Relaxed crystal structures

AgAlSiS4 (I-4), relaxed in r2SCAN:
{"group": "I-4", "cell": {"a": 5.731, "c": 9.43}, "sites": [["Ag", "2a", 0, 0, 0], ["Al", "2b", 0, 0, 0.5], ["Si", "2d", 0, 0.5, 0.75], ["S", "8g", 0.2057, 0.2527, 0.6361]]}

CsAgI2 (Cmcm), relaxed in r2SCAN:
{"group": "Cmcm", "cell": {"a": 4.885, "b": 21.191, "c": 6.431}, "sites": [["Cs", "4c", 0, 0.0848, 0.25], ["Ag", "4c", 0, 0.2972, 0.25], ["I", "4c", 0, 0.4294, 0.25], ["I", "4c", 0, 0.726, 0.25]]}

AgBI4 (I-4), relaxed in r2SCANh:
{"group": "I-4", "cell": {"a": 6.501, "c": 10.602}, "sites": [["Ag", "2a", 0, 0, 0], ["B", "2c", 0, 0.5, 0.25], ["I", "8g", 0.219, 0.3158, 0.131]]}

AgBBr4 (I-4), relaxed in r2SCAN:
{"group": "I-4", "cell": {"a": 6.057, "c": 9.666}, "sites": [["Ag", "2a", 0, 0, 0], ["B", "2c", 0, 0.5, 0.25], ["Br", "8g", 0.2187, 0.3303, 0.1322]]}

AgInI4 (I-4), relaxed in r2SCAN:
{"group": "I-4", "cell": {"a": 6.511, "c": 12.26}, "sites": [["Ag", "2a", 0, 0, 0], ["In", "2c", 0, 0.5, 0.25], ["I", "8g", 0.2584, 0.2652, 0.1237]]}

Ag2MgI4 (I-42m), relaxed in r2SCAN:
{"group": "I-42m", "cell": {"a": 6.537, "c": 12.492}, "sites": [["Ag", "4d", 0, 0.5, 0.25], ["Mg", "2a", 0, 0, 0], ["I", "8i", 0.2477, 0.2477, 0.3834]]}

AgBI4 (P-42c), relaxed in r2SCAN:
{"group": "P-42c", "cell": {"a": 6.565, "c": 10.667}, "sites": [["Ag", "2e", 0, 0, 0], ["B", "2d", 0, 0.5, 0.25], ["I", "8n", 0.2114, 0.3082, 0.1321]]}

AgBI4 (Cmcm), relaxed in r2SCAN:
{"group": "Cmcm", "cell": {"a": 8.022, "b": 11.494, "c": 8.937}, "sites": [["Ag", "4a", 0, 0, 0], ["B", "4c", 0, 0.3569, 0.25], ["I", "8f", 0, 0.2536, 0.0388], ["I", "8g", 0.2288, 0.4778, 0.25]]}
